Relaxed crystal structures

Na2Cu3O6 (C2/m), relaxed in r2SCAN:
{"group": "C2/m", "cell": {"a": 5.987, "b": 8.114, "c": 5.888, "beta": 115.54}, "sites": [["Na", "4g", 0, 0.3131, 0], ["Cu", "2d", 0, 0.5, 0.5], ["Cu", "4h", 0, 0.165, 0.5], ["O", "4i", 0.1974, 0, 0.6948], ["O", "8j", 0.1738, 0.3312, 0.7045]]}

NaCuO2 (C2/m), relaxed in HSEsol:
{"group": "C2/m", "cell": {"a": 6.328, "b": 2.696, "c": 6.106, "beta": 121.59}, "sites": [["Na", "2a", 0, 0, 0], ["Cu", "2d", 0, 0.5, 0.5], ["O", "4i", 0.16, 0, 0.7233]]}
